Relaxed structures: Fe3RhSb8

One point defect at a time was put into Fe3RhSb8: Fe vacancy (site 1 of 2); Fe vacancy (site 2 of 2). The perfect cell has 24 atoms. Its lattice was held, and the atoms relaxed.

Fe3RhSb8 (P2/m), spin-polarized, relaxed in PBEsol:
{"group": "P2/m", "cell": {"a": 5.781, "b": 3.183, "c": 12.948, "beta": 90.07}, "sites": [["Fe", "1a", 0, 0, 0], ["Fe", "2n", 0.4995, 0.5, 0.7525], ["Rh", "1c", 0, 0, 0.5], ["Sb", "2m", 0.1933, 0, 0.6846], ["Sb", "2m", 0.1963, 0, 0.1746], ["Sb", "2n", 0.3068, 0.5, 0.928], ["Sb", "2n", 0.3215, 0.5, 0.4231]]}

A neutral Fe vacancy (site 1 of 2) in Fe3RhSb8 (P2/m), 24-atom cell, spin-polarized, relaxed in PBEsol:
{"group": "C2/m", "cell": {"a": 11.562, "b": 6.366, "c": 14.173, "beta": 114.0}, "sites": [["Fe", "2b", 0, 0.5, 0], ["Fe", "8j", 0.13, 0.252, 0.7537], ["Rh", "4i", 0.249, 0.5, 0.4984], ["Sb", "4i", 0.0131, 0.5, 0.8275], ["Sb", "4i", 0.014, 0, 0.8218], ["Sb", "4i", 0.2447, 0.5, 0.6826], ["Sb", "4i", 0.2487, 0, 0.6866], ["Sb", "8j", 0.0503, 0.2493, 0.4225], ["Sb", "8j", 0.184, 0.2433, 0.0693]]}

A neutral Fe vacancy (site 2 of 2) in Fe3RhSb8 (P2/m), 24-atom cell, spin-polarized, relaxed in PBEsol:
23
Lattice="0 -6.3657 0 5.781 -3.1828 0.0028 -0.023 3.1828 12.9483" pbc="T T T"
Sb 3.991 -4.774 0.905
Sb 4.044 -7.957 0.978
Sb 1.127 -6.366 2.252
Sb 1.127 -3.183 2.252
Fe 2.887 -4.774 3.176
Fe 2.886 -1.591 3.217
Sb 4.654 -6.359 4.094
Sb 4.654 -3.189 4.094
Sb 1.873 -4.774 5.457
Sb 1.856 -1.591 5.492
Rh 0.015 -3.203 6.484
Rh 0.015 0.02 6.484
Sb 3.954 -4.774 7.459
Sb 3.913 -1.591 7.485
Sb 1.15 -3.246 8.893
Sb 1.15 0.063 8.893
Fe 2.869 -1.591 9.738
Sb 4.579 -3.231 10.655
Sb 4.579 0.048 10.655
Sb 1.738 -1.591 11.989
Sb 1.688 1.591 12.111
Fe 5.726 -6.35 12.927
Fe 5.726 -3.199 12.927
